Relaxed structures from a DFT study of interstitial H at the coherent twin boundary on (111) in GaP (F-43m); a rotation twin

They can include metastable forms, forms that only their symmetry keeps from distorting, and reference structures, such as a clean host or a free molecule. Many lattices were held, and may come from another functional. Learned potentials proposed many of the starting structures, and made any amorphous part.

A periodic cell with the fault and a point defect at one site (144 Ga, 1 H and 144 P atoms, charge +1), relaxed in r2SCAN:
289
Lattice="11.5961 -6.695 0 0 13.3901 0 0 0 37.8991" pbc="T T T"
H 1.304 0.719 1.795
P 7.743 0.001 2.349
P 0.14 0.082 2.302
P 9.678 3.315 2.335
P 3.875 6.703 2.349
P 7.715 6.721 2.335
P 5.803 -3.344 2.354
P 9.646 -3.328 2.351
P 3.884 -0.015 2.366
P 5.792 3.343 2.353
P 1.931 3.37 2.365
P 0.007 6.695 2.354
P 1.941 10.016 2.35
Ga 7.73 -4.439 3.169
Ga 11.571 -4.364 3.205
Ga 5.822 -1.115 3.155
Ga 9.671 -1.1 3.158
Ga 3.857 2.226 3.159
Ga 7.711 2.218 3.156
Ga 1.947 5.597 3.155
Ga 5.779 5.567 3.156
Ga 0.021 8.911 3.169
Ga 3.883 8.923 3.158
Ga 2.008 12.198 3.211
Ga 9.394 5.419 3.259
P 7.729 -4.455 5.525
P 5.81 -1.113 5.518
P 9.671 -1.112 5.52
P 0.007 2.244 5.548
P 3.874 2.235 5.52
P 7.739 2.233 5.518
P 1.943 5.585 5.518
P 5.805 5.583 5.517
P 9.687 5.591 5.549
P 0.007 8.919 5.525
P 3.873 8.928 5.52
P 1.948 -1.118 5.551
Ga 9.66 -5.547 6.326
Ga 3.89 -2.237 6.328
Ga 7.739 -2.222 6.321
Ga 1.948 1.125 6.323
Ga 5.803 1.116 6.316
Ga 9.667 1.114 6.32
Ga 0.009 4.484 6.327
Ga 3.87 4.465 6.316
Ga 7.72 4.455 6.326
Ga 1.947 7.81 6.321
Ga 5.8 7.812 6.32
Ga 0.027 11.137 6.327
P 9.671 -5.577 8.68
P 3.877 -2.23 8.682
P 7.739 -2.229 8.678
P 1.942 1.12 8.679
P 5.807 1.118 8.674
P 9.671 1.118 8.677
P 0.009 4.47 8.682
P 3.875 4.467 8.675
P 7.742 4.468 8.68
P 1.941 7.814 8.678
P 5.805 7.813 8.677
P 0.007 11.161 8.681
Ga 5.809 -3.346 9.479
Ga 9.672 -3.342 9.477
Ga 0.01 0.004 9.476
Ga 3.876 0.003 9.476
Ga 7.738 0.002 9.477
Ga 5.804 3.349 9.474
Ga 9.673 3.346 9.478
Ga 1.943 3.353 9.476
Ga 0.009 6.701 9.479
Ga 3.873 6.697 9.477
Ga 7.736 6.701 9.477
Ga 1.944 10.044 9.477
P 5.805 -3.346 11.849
P 9.67 -3.345 11.847
P 0.006 0.002 11.846
P 3.872 0.003 11.847
P 7.737 0.002 11.847
P 9.669 3.35 11.848
P 1.939 3.35 11.847
P 5.805 3.35 11.845
P 0.006 6.699 11.849
P 3.871 6.697 11.847
P 7.737 6.697 11.847
P 1.939 10.045 11.847
Ga 9.669 -5.577 12.64
Ga 3.872 -2.229 12.64
Ga 7.737 -2.23 12.641
Ga 1.939 1.118 12.64
Ga 5.804 1.118 12.64
Ga 9.668 1.118 12.642
Ga 0.006 4.466 12.64
Ga 3.871 4.466 12.64
Ga 7.736 4.465 12.641
Ga 1.939 7.813 12.641
Ga 5.804 7.812 12.641
Ga 0.006 11.16 12.64
P 9.668 -5.577 15
P 3.87 -2.23 15
P 7.736 -2.23 15
P 1.937 1.117 14.999
P 5.803 1.118 14.999
P 9.668 1.118 15.001
P 0.005 4.465 15
P 3.87 4.465 15
P 7.735 4.465 15
P 1.938 7.813 15
P 5.803 7.813 15.001
P 0.004 11.16 15
Ga 7.735 -4.462 15.789
Ga 1.937 -1.114 15.789
Ga 5.803 -1.114 15.789
Ga 9.668 -1.114 15.789
Ga 0.004 2.234 15.789
Ga 3.869 2.233 15.789
Ga 7.735 2.233 15.79
Ga 1.938 5.581 15.789
Ga 5.802 5.581 15.789
Ga 9.667 5.581 15.789
Ga 0.005 8.929 15.789
Ga 3.87 8.929 15.789
P 7.734 -4.462 18.152
P 1.936 -1.115 18.152
P 5.802 -1.115 18.151
P 9.667 -1.115 18.152
P 0.004 2.233 18.151
P 3.869 2.232 18.152
P 7.734 2.233 18.152
P 1.936 5.58 18.152
P 5.802 5.58 18.152
P 9.667 5.58 18.151
P 0.004 8.928 18.152
P 3.869 8.928 18.152
Ga 5.801 -3.347 18.94
Ga 9.667 -3.347 18.939
Ga 0.003 0.001 18.94
Ga 3.869 0.001 18.939
Ga 7.734 0.001 18.94
Ga 1.936 3.348 18.939
Ga 5.801 3.348 18.94
Ga 9.667 3.348 18.939
Ga 0.003 6.696 18.94
Ga 3.869 6.696 18.939
Ga 7.734 6.696 18.94
Ga 1.936 10.044 18.94
P 5.799 -3.347 21.304
P 9.664 -3.347 21.304
P 0.001 0 21.304
P 3.866 0.001 21.304
P 7.732 0.001 21.304
P 1.933 3.348 21.304
P 5.799 3.348 21.305
P 9.664 3.348 21.304
P 0.001 6.695 21.304
P 3.866 6.696 21.304
P 7.732 6.696 21.304
P 1.934 10.043 21.304
Ga 9.664 -5.579 22.091
Ga 3.866 -2.231 22.09
Ga 7.731 -2.231 22.09
Ga 1.933 1.116 22.09
Ga 5.798 1.116 22.09
Ga 9.664 1.116 22.09
Ga 0 4.464 22.091
Ga 3.866 4.464 22.09
Ga 7.731 4.464 22.091
Ga 1.933 7.811 22.09
Ga 5.798 7.811 22.09
Ga 0.001 11.159 22.091
P 9.662 -5.58 24.457
P 3.864 -2.232 24.457
P 7.73 -2.232 24.457
P 1.932 1.116 24.457
P 5.797 1.116 24.457
P 9.662 1.116 24.457
P -0.001 4.463 24.457
P 3.864 4.463 24.457
P 7.729 4.463 24.457
P 1.931 7.811 24.457
P 5.797 7.811 24.457
P -0.001 11.158 24.457
Ga 7.73 -4.464 25.242
Ga 11.595 -4.463 25.241
Ga 1.932 -1.116 25.241
Ga 5.797 -1.116 25.241
Ga 9.662 -1.116 25.241
Ga 3.864 2.231 25.241
Ga 7.73 2.231 25.241
Ga 11.595 2.232 25.241
Ga 1.932 5.579 25.241
Ga 5.796 5.58 25.241
Ga 9.662 5.579 25.242
Ga 3.864 8.926 25.241
P 11.594 -4.464 27.609
P 5.796 -1.117 27.608
P 9.66 -1.117 27.608
P 3.863 2.231 27.609
P 7.729 2.23 27.609
P 11.593 2.231 27.609
P 1.93 5.578 27.608
P 5.795 5.579 27.608
P 9.66 5.578 27.609
P 3.863 8.925 27.608
P 7.728 8.926 27.609
P 1.93 12.273 27.609
Ga 9.66 -3.348 28.396
Ga 3.863 -0.001 28.397
Ga 7.728 -0.002 28.398
Ga 11.593 -0.002 28.396
Ga 1.93 3.347 28.396
Ga 5.796 3.347 28.395
Ga 9.66 3.346 28.397
Ga 3.862 6.694 28.398
Ga 7.727 6.694 28.397
Ga 11.593 6.694 28.397
Ga 1.93 10.041 28.396
Ga 5.794 10.042 28.396
P 9.659 -3.348 30.779
P 3.862 -0.001 30.779
P 7.727 -0.002 30.78
P 11.593 -0.003 30.779
P 1.93 3.347 30.779
P 5.797 3.348 30.778
P 9.659 3.345 30.78
P 3.861 6.694 30.78
P 7.726 6.694 30.78
P 11.593 6.694 30.78
P 1.929 10.04 30.779
P 5.793 10.043 30.779
Ga 11.592 -4.463 31.56
Ga 5.794 -1.116 31.565
Ga 9.66 -1.117 31.564
Ga 3.865 2.232 31.558
Ga 7.727 2.229 31.564
Ga 11.593 2.228 31.559
Ga 1.93 5.578 31.564
Ga 5.793 5.578 31.564
Ga 9.659 5.578 31.56
Ga 3.862 8.925 31.564
Ga 7.725 8.927 31.56
Ga 1.93 12.272 31.56
P 11.593 -4.463 33.931
P 5.793 -1.117 33.936
P 9.659 -1.118 33.935
P 3.868 2.234 33.927
P 7.725 2.227 33.936
P 11.592 2.224 33.93
P 1.928 5.577 33.936
P 5.791 5.577 33.936
P 9.657 5.577 33.932
P 3.861 8.924 33.935
P 7.721 8.929 33.93
P 1.931 12.272 33.931
Ga 7.726 -2.231 34.718
Ga 11.592 -2.232 34.717
Ga 1.938 1.12 34.697
Ga 5.792 1.112 34.721
Ga 9.659 1.114 34.716
Ga 3.859 4.461 34.721
Ga 7.724 4.46 34.71
Ga 11.593 4.456 34.698
Ga 1.93 7.808 34.718
Ga 5.793 7.809 34.716
Ga 9.655 7.813 34.696
Ga 3.862 11.155 34.717
P 7.724 -2.233 37.091
P 11.591 -2.23 37.091
P 1.924 1.111 37.067
P 5.784 1.11 37.097
P 9.656 1.109 37.091
P 11.592 4.434 37.075
P 3.853 4.455 37.096
P 7.715 4.454 37.086
P 1.928 7.806 37.092
P 5.788 7.808 37.091
P 9.634 7.824 37.074
P 3.864 11.153 37.091
Ga 11.557 6.675 37.761
Ga 9.66 -3.336 37.877
Ga 3.853 -0.012 37.885
Ga 7.721 -0.002 37.878
Ga 11.593 0.001 37.882
Ga 1.917 3.343 37.884
Ga 5.783 3.339 37.881
Ga 9.647 3.342 37.851
Ga 3.859 6.688 37.878
Ga 7.718 6.683 37.852
Ga 1.94 10.035 37.876
Ga 5.797 10.039 37.882

A periodic cell with the fault and a point defect at one site (144 Ga, 1 H and 144 P atoms, charge +1), relaxed in r2SCAN:
289
Lattice="11.5961 -6.695 0 0 13.3901 0 0 0 37.8991" pbc="T T T"
P 5.807 -3.342 2.348
P 9.671 -3.34 2.345
P 0.008 0.006 2.347
P 3.875 0.006 2.347
P 7.738 0.006 2.347
P 1.941 3.356 2.347
P 5.818 3.361 2.333
P 9.674 3.352 2.343
P 0.008 6.702 2.348
P 3.873 6.701 2.347
P 7.739 6.704 2.343
P 1.942 10.048 2.345
Ga 7.74 -4.456 3.128
Ga 1.941 -1.112 3.123
Ga 5.808 -1.111 3.13
Ga 9.671 -1.109 3.129
Ga 0.006 2.239 3.123
Ga 3.888 2.247 3.102
Ga 7.743 2.238 3.125
Ga 1.94 5.587 3.131
Ga 5.808 5.588 3.125
Ga 9.67 5.584 3.118
Ga 0.01 8.934 3.128
Ga 3.874 8.933 3.129
P 7.742 -4.455 5.503
P 1.943 -1.115 5.503
P 5.81 -1.113 5.505
P 9.672 -1.11 5.502
P 0.005 2.243 5.503
P 7.746 2.238 5.498
P 3.909 2.259 5.471
P 1.939 5.59 5.505
P 5.81 5.591 5.499
P 9.659 5.579 5.495
P 0.011 8.935 5.504
P 3.874 8.934 5.502
Ga 1.971 1.139 6.183
Ga 3.88 -2.229 6.29
Ga 7.744 -2.225 6.294
Ga 5.822 1.118 6.282
Ga 9.675 1.121 6.286
Ga 0.008 4.477 6.29
Ga 3.877 4.485 6.282
Ga 7.73 4.464 6.292
Ga 11.59 4.476 6.266
Ga 1.944 7.822 6.294
Ga 5.807 7.82 6.285
Ga 9.67 7.803 6.265
P 2.231 1.287 8.546
P 9.595 7.834 8.649
P 3.868 -2.232 8.662
P 7.739 -2.235 8.665
P 11.595 -2.227 8.662
P 5.857 1.128 8.654
P 9.675 1.093 8.656
P 11.579 4.396 8.65
P 3.901 4.507 8.655
P 7.733 4.467 8.664
P 1.933 7.823 8.665
P 5.782 7.834 8.655
H 1.088 0.599 9.03
Ga 5.806 -3.338 9.472
Ga 9.668 -3.329 9.497
Ga 3.984 -0.024 9.477
Ga 7.759 -0.011 9.47
Ga 9.629 3.296 9.473
Ga 5.807 3.355 9.471
Ga 1.965 3.461 9.479
Ga 0.011 6.7 9.472
Ga 3.867 6.725 9.47
Ga 7.667 6.694 9.473
Ga 1.949 10.041 9.496
Ga 11.117 6.422 9.657
P 3.87 -0.006 11.839
P 7.726 -0.005 11.844
P 11.591 0 11.846
P 5.793 3.346 11.844
P 9.65 3.335 11.848
P 1.928 3.357 11.84
P 3.857 6.696 11.844
P 7.711 6.692 11.848
P 5.794 10.041 11.846
P 9.659 -3.348 11.862
P 11.554 6.673 11.916
P 1.929 10.041 11.861
Ga 7.721 -2.231 12.65
Ga 1.947 1.125 12.615
Ga 5.8 1.118 12.645
Ga 9.655 1.104 12.649
Ga 3.867 4.466 12.645
Ga 7.721 4.459 12.648
Ga 1.927 7.804 12.65
Ga 5.782 7.812 12.649
Ga 3.866 11.153 12.65
Ga 11.59 -2.226 12.65
Ga 11.581 4.42 12.679
Ga 9.617 7.822 12.679
P 7.723 -2.234 15.007
P 11.591 -2.232 15.006
P 1.918 1.109 14.979
P 5.791 1.113 15.002
P 9.656 1.111 15.007
P 3.858 4.461 15.002
P 7.722 4.46 15.005
P 11.585 4.451 15.026
P 1.925 7.808 15.007
P 5.788 7.809 15.006
P 9.646 7.81 15.026
P 3.861 11.157 15.005
Ga 11.589 -4.464 15.793
Ga 5.792 -1.116 15.799
Ga 9.655 -1.12 15.8
Ga 3.854 2.227 15.786
Ga 7.724 2.228 15.798
Ga 11.587 2.218 15.809
Ga 1.928 5.577 15.8
Ga 5.79 5.577 15.798
Ga 9.649 5.573 15.806
Ga 3.856 8.924 15.8
Ga 7.713 8.928 15.809
Ga 1.928 12.27 15.793
P 3.855 2.227 18.148
P 11.591 -4.467 18.154
P 5.791 -1.117 18.159
P 9.657 -1.119 18.159
P 7.723 2.229 18.158
P 11.589 2.226 18.165
P 1.927 5.576 18.159
P 5.79 5.577 18.158
P 9.655 5.576 18.163
P 3.858 8.925 18.159
P 7.721 8.925 18.165
P 1.926 12.274 18.154
Ga 9.658 -3.351 18.948
Ga 3.858 -0.002 18.948
Ga 7.724 -0.003 18.95
Ga 1.926 3.344 18.947
Ga 5.788 3.344 18.945
Ga 3.858 6.693 18.95
Ga 11.589 6.693 18.948
Ga 1.925 10.041 18.948
Ga 11.59 -0.006 18.953
Ga 9.655 3.343 18.952
Ga 7.722 6.692 18.952
Ga 5.788 10.042 18.953
P 9.661 -3.349 21.309
P 3.861 -0.001 21.309
P 7.727 -0.001 21.31
P 11.593 -0.002 21.313
P 1.929 3.346 21.309
P 5.793 3.345 21.307
P 9.659 3.346 21.312
P 3.862 6.694 21.31
P 7.726 6.694 21.312
P 11.592 6.694 21.309
P 1.928 10.043 21.309
P 5.793 10.042 21.313
Ga 7.728 -2.233 22.099
Ga 11.593 -2.234 22.1
Ga 1.929 1.115 22.099
Ga 5.794 1.114 22.099
Ga 9.66 1.114 22.101
Ga 3.861 4.462 22.099
Ga 7.725 4.461 22.099
Ga 11.592 4.462 22.1
Ga 1.929 7.811 22.1
Ga 5.794 7.81 22.101
Ga 9.66 7.81 22.099
Ga 3.861 11.158 22.1
P 3.863 -2.231 24.463
P 7.729 -2.232 24.462
P 11.595 -2.232 24.463
P 1.931 1.116 24.462
P 5.796 1.116 24.462
P 9.662 1.115 24.463
P 3.864 4.463 24.462
P 7.728 4.463 24.462
P 11.594 4.463 24.462
P 1.931 7.811 24.462
P 5.796 7.811 24.463
P 9.662 7.811 24.462
Ga 5.796 -1.116 25.25
Ga 3.863 2.231 25.25
Ga 1.931 5.579 25.25
Ga 9.661 5.579 25.25
Ga 7.729 -4.464 25.25
Ga 11.594 -4.464 25.25
Ga 1.931 -1.116 25.25
Ga 9.662 -1.117 25.251
Ga 7.729 2.231 25.25
Ga 11.595 2.232 25.25
Ga 5.796 5.579 25.25
Ga 3.863 8.927 25.25
P 7.731 -4.463 27.614
P 1.933 -1.115 27.614
P 5.798 -1.115 27.613
P 9.664 -1.115 27.614
P 0 2.232 27.614
P 3.866 2.232 27.613
P 7.731 2.232 27.614
P 1.933 5.58 27.613
P 5.798 5.58 27.614
P 9.663 5.58 27.613
P 0 8.927 27.614
P 3.865 8.927 27.614
Ga 5.798 -3.347 28.405
Ga 9.664 -3.347 28.405
Ga 0 0.001 28.405
Ga 3.866 0.001 28.405
Ga 7.731 0.001 28.405
Ga 1.933 3.348 28.405
Ga 5.798 3.348 28.406
Ga 9.664 3.348 28.405
Ga 0 6.696 28.406
Ga 3.866 6.696 28.405
Ga 7.731 6.696 28.405
Ga 1.933 10.043 28.405
P 5.8 -3.346 30.784
P 9.666 -3.346 30.784
P 0.003 0.002 30.783
P 3.868 0.002 30.783
P 7.733 0.002 30.783
P 1.935 3.35 30.783
P 5.8 3.349 30.784
P 9.666 3.349 30.783
P 0.002 6.697 30.784
P 3.868 6.697 30.783
P 7.733 6.697 30.783
P 1.935 10.045 30.784
Ga 7.733 -4.461 31.57
Ga 1.936 -1.113 31.57
Ga 5.801 -1.114 31.57
Ga 9.666 -1.114 31.57
Ga 0.003 2.234 31.57
Ga 3.868 2.234 31.57
Ga 7.734 2.234 31.57
Ga 1.935 5.581 31.57
Ga 5.8 5.582 31.57
Ga 9.666 5.582 31.569
Ga 0.003 8.929 31.57
Ga 3.868 8.929 31.57
P 7.735 -4.46 33.937
P 1.938 -1.112 33.937
P 5.803 -1.113 33.937
P 9.667 -1.112 33.937
P 0.005 2.236 33.937
P 3.87 2.235 33.937
P 7.735 2.235 33.937
P 1.937 5.583 33.937
P 5.802 5.583 33.937
P 9.669 5.583 33.935
P 0.004 8.93 33.937
P 3.87 8.93 33.937
Ga 9.668 -5.575 34.719
Ga 3.87 -2.228 34.72
Ga 7.736 -2.228 34.72
Ga 1.938 1.12 34.72
Ga 5.803 1.119 34.719
Ga 9.668 1.119 34.72
Ga 0.005 4.467 34.72
Ga 3.869 4.468 34.72
Ga 7.737 4.468 34.716
Ga 1.937 7.815 34.72
Ga 5.802 7.814 34.72
Ga 0.005 11.162 34.719
P 9.671 -5.573 37.09
P 3.873 -2.227 37.09
P 7.737 -2.226 37.091
P 1.94 1.122 37.092
P 5.805 1.121 37.09
P 9.669 1.12 37.091
P 0.006 4.47 37.091
P 3.871 4.469 37.09
P 7.741 4.471 37.085
P 1.939 7.816 37.091
P 5.804 7.816 37.091
P 0.008 11.164 37.09
Ga 5.806 -3.342 37.873
Ga 9.67 -3.342 37.871
Ga 0.007 0.006 37.871
Ga 3.873 0.004 37.872
Ga 7.737 0.005 37.873
Ga 1.939 3.354 37.872
Ga 5.809 3.356 37.863
Ga 9.672 3.353 37.87
Ga 0.007 6.701 37.873
Ga 3.872 6.701 37.874
Ga 7.738 6.702 37.87
Ga 1.94 10.048 37.871

A periodic cell with the fault and a point defect at one site (144 Ga, 1 H and 144 P atoms, charge +1), relaxed in r2SCAN:
289
Lattice="11.5961 -6.695 0 0 13.3901 0 0 0 37.8991" pbc="T T T"
P 11.594 -6.694 2.342
P 5.79 -3.343 2.338
P 9.66 -3.345 2.34
P 3.866 0.001 2.34
P 7.73 0.001 2.344
P 11.595 -0.006 2.338
P 1.933 3.349 2.34
P 9.661 3.346 2.34
P 5.803 3.352 2.338
P 3.864 6.695 2.344
P 7.726 6.696 2.341
P 1.932 10.041 2.34
Ga 7.722 -4.458 3.109
Ga 11.594 -4.46 3.115
Ga 1.934 -1.116 3.115
Ga 5.797 -1.114 3.127
Ga 9.661 -1.115 3.127
Ga 3.871 2.236 3.11
Ga 7.73 2.231 3.127
Ga 11.595 2.225 3.109
Ga 1.932 5.58 3.126
Ga 5.796 5.581 3.127
Ga 9.659 5.579 3.115
Ga 3.863 8.926 3.126
P 11.593 -4.456 5.49
P 7.705 -4.449 5.48
P 1.934 -1.117 5.49
P 5.795 -1.113 5.501
P 9.659 -1.114 5.501
P 3.885 2.246 5.481
P 7.729 2.232 5.501
P 11.593 2.209 5.48
P 1.931 5.581 5.5
P 5.794 5.582 5.501
P 9.655 5.578 5.49
P 3.861 8.927 5.501
Ga 9.634 -5.562 6.224
Ga 1.955 1.133 6.224
Ga 11.593 4.437 6.224
Ga 3.867 -2.233 6.283
Ga 7.728 -2.225 6.289
Ga 11.593 -2.224 6.282
Ga 5.799 1.115 6.29
Ga 9.657 1.116 6.289
Ga 3.862 4.47 6.289
Ga 7.723 4.462 6.283
Ga 1.934 7.81 6.289
Ga 5.791 7.81 6.289
P 9.603 -5.544 8.614
P 1.981 1.15 8.614
P 11.592 4.406 8.614
P 3.872 -2.235 8.656
P 7.727 -2.227 8.661
P 11.593 -2.216 8.655
P 5.793 1.118 8.661
P 9.66 1.12 8.661
P 3.861 4.467 8.661
P 7.716 4.459 8.656
P 1.929 7.815 8.661
P 5.794 7.814 8.661
Ga 11.589 -6.689 8.876
Ga 5.803 -3.349 9.467
Ga 9.669 -3.316 9.462
Ga 3.879 -0.019 9.463
Ga 7.728 0.004 9.463
Ga 11.593 0.013 9.467
Ga 5.786 3.345 9.467
Ga 9.633 3.345 9.464
Ga 1.92 3.378 9.463
Ga 3.861 6.699 9.463
Ga 7.707 6.676 9.462
Ga 1.956 10.041 9.463
H 0.04 -0.023 10.776
P 5.795 -3.344 11.843
P 9.661 -3.337 11.84
P 3.868 -0.001 11.842
P 7.729 0.003 11.841
P 11.594 0.002 11.843
P 9.656 3.348 11.842
P 1.93 3.356 11.842
P 5.797 3.35 11.843
P 3.863 6.698 11.841
P 7.722 6.693 11.84
P 1.936 10.043 11.842
P 0.002 0.001 12.196
Ga 3.866 -2.231 12.649
Ga 7.722 -2.224 12.643
Ga 11.594 -2.226 12.649
Ga 5.803 1.121 12.643
Ga 9.661 1.111 12.643
Ga 3.869 4.471 12.643
Ga 7.726 4.464 12.649
Ga 1.932 7.806 12.643
Ga 5.788 7.816 12.643
Ga 9.581 -5.53 12.7
Ga 2.013 1.165 12.711
Ga 11.595 4.373 12.711
P 9.648 -5.567 15.046
P 3.868 -2.229 15.007
P 7.729 -2.228 15.004
P 5.8 1.12 15.005
P 9.664 1.117 15.005
P 0 4.469 15.007
P 3.867 4.468 15.005
P 7.728 4.465 15.007
P 1.933 7.812 15.004
P 5.797 7.815 15.004
P 1.951 1.13 15.054
P 0 11.141 15.055
Ga 7.713 -4.449 15.822
Ga 1.943 -1.118 15.814
Ga 5.8 -1.11 15.801
Ga 9.66 -1.113 15.801
Ga 0 2.246 15.813
Ga 3.887 2.247 15.826
Ga 7.733 2.232 15.801
Ga 1.936 5.582 15.801
Ga 5.797 5.586 15.801
Ga 9.654 5.577 15.813
Ga 0 8.906 15.825
Ga 3.864 8.928 15.8
P 7.726 -4.456 18.176
P 1.937 -1.114 18.171
P 5.8 -1.112 18.161
P 9.664 -1.113 18.161
P 0.001 2.237 18.169
P 3.875 2.24 18.179
P 7.733 2.235 18.161
P 1.935 5.582 18.161
P 5.8 5.584 18.161
P 9.663 5.582 18.17
P 0.002 8.921 18.178
P 3.866 8.93 18.161
Ga 5.793 -3.34 18.96
Ga 9.663 -3.342 18.958
Ga 0.002 0.003 18.957
Ga 3.871 0.004 18.959
Ga 7.732 0.004 18.954
Ga 9.665 3.348 18.958
Ga 1.937 3.353 18.958
Ga 5.807 3.355 18.962
Ga 0.002 6.69 18.962
Ga 3.867 6.698 18.954
Ga 7.729 6.699 18.958
Ga 1.936 10.042 18.958
P 5.798 -3.344 21.319
P 9.665 -3.345 21.318
P 0.003 0.002 21.316
P 3.869 0.002 21.318
P 7.733 0.002 21.314
P 9.666 3.349 21.318
P 1.936 3.351 21.318
P 5.804 3.352 21.32
P 0.002 6.694 21.32
P 3.868 6.697 21.314
P 7.732 6.698 21.318
P 1.936 10.044 21.318
Ga 9.665 -5.577 22.105
Ga 3.866 -2.229 22.109
Ga 7.732 -2.229 22.106
Ga 1.936 1.118 22.105
Ga 5.802 1.118 22.106
Ga 9.665 1.117 22.106
Ga 0.002 4.463 22.109
Ga 3.868 4.466 22.106
Ga 7.735 4.467 22.109
Ga 1.935 7.812 22.106
Ga 5.799 7.813 22.105
Ga 0.003 11.16 22.105
P 9.666 -5.578 24.467
P 3.868 -2.23 24.47
P 7.733 -2.23 24.467
P 1.936 1.117 24.467
P 5.802 1.117 24.467
P 9.666 1.117 24.467
P 0.003 4.464 24.47
P 3.869 4.465 24.467
P 7.734 4.465 24.47
P 1.936 7.812 24.467
P 5.8 7.812 24.467
P 0.003 11.159 24.467
Ga 7.733 -4.462 25.254
Ga 1.935 -1.115 25.255
Ga 5.801 -1.114 25.255
Ga 9.666 -1.115 25.255
Ga 0.003 2.232 25.255
Ga 3.868 2.233 25.254
Ga 7.734 2.233 25.255
Ga 1.936 5.58 25.255
Ga 5.801 5.581 25.255
Ga 9.667 5.581 25.255
Ga 0.003 8.928 25.254
Ga 3.867 8.928 25.255
P 7.733 -4.463 27.616
P 1.935 -1.115 27.617
P 5.801 -1.115 27.617
P 9.666 -1.116 27.617
P 0.003 2.232 27.617
P 3.868 2.232 27.616
P 7.734 2.232 27.617
P 1.935 5.58 27.617
P 5.801 5.58 27.617
P 9.666 5.58 27.617
P 0.003 8.927 27.616
P 3.868 8.927 27.617
Ga 5.8 -3.347 28.408
Ga 9.666 -3.347 28.407
Ga 0.002 0 28.408
Ga 3.868 0.001 28.407
Ga 7.733 0 28.408
Ga 1.935 3.348 28.407
Ga 5.801 3.348 28.408
Ga 9.666 3.348 28.407
Ga 0.002 6.695 28.408
Ga 3.868 6.695 28.407
Ga 7.733 6.696 28.407
Ga 1.935 10.043 28.407
P 5.801 -3.347 30.785
P 9.666 -3.348 30.784
P 0.003 0 30.785
P 3.868 0 30.784
P 7.734 0 30.785
P 1.936 3.347 30.784
P 5.801 3.348 30.785
P 9.667 3.347 30.785
P 0.003 6.695 30.785
P 3.868 6.695 30.784
P 7.734 6.695 30.785
P 1.935 10.043 30.785
Ga 7.734 -4.463 31.571
Ga 1.936 -1.116 31.57
Ga 5.801 -1.115 31.57
Ga 9.666 -1.116 31.57
Ga 0.003 2.232 31.57
Ga 3.868 2.232 31.571
Ga 7.734 2.232 31.57
Ga 1.936 5.579 31.57
Ga 5.801 5.58 31.57
Ga 9.666 5.579 31.57
Ga 0.003 8.927 31.571
Ga 3.868 8.926 31.57
P 7.733 -4.463 33.937
P 1.934 -1.116 33.936
P 5.8 -1.116 33.936
P 9.665 -1.116 33.936
P 0.002 2.231 33.936
P 3.868 2.231 33.937
P 7.733 2.232 33.936
P 1.935 5.579 33.936
P 5.8 5.579 33.936
P 9.666 5.579 33.936
P 0.002 8.926 33.937
P 3.867 8.926 33.936
Ga 9.665 -5.579 34.719
Ga 3.867 -2.231 34.717
Ga 7.733 -2.231 34.719
Ga 1.935 1.116 34.719
Ga 5.8 1.116 34.719
Ga 9.665 1.116 34.719
Ga 0.002 4.462 34.717
Ga 3.867 4.464 34.719
Ga 7.733 4.464 34.717
Ga 1.935 7.81 34.719
Ga 5.8 7.811 34.719
Ga 0.002 11.158 34.719
P 9.663 -5.579 37.089
P 3.865 -2.231 37.085
P 7.731 -2.231 37.088
P 1.934 1.116 37.088
P 5.8 1.116 37.088
P 9.664 1.115 37.088
P 0.001 4.462 37.085
P 3.866 4.463 37.088
P 7.733 4.464 37.086
P 1.934 7.81 37.088
P 5.798 7.811 37.088
P 0 11.158 37.088
Ga 5.796 -3.346 37.866
Ga 9.664 -3.347 37.868
Ga 0 0 37.868
Ga 3.867 0 37.868
Ga 7.731 0 37.871
Ga 1.933 3.348 37.868
Ga 5.801 3.349 37.866
Ga 9.663 3.347 37.868
Ga 0.001 6.692 37.866
Ga 3.866 6.695 37.871
Ga 7.73 6.695 37.868
Ga 1.934 10.042 37.868
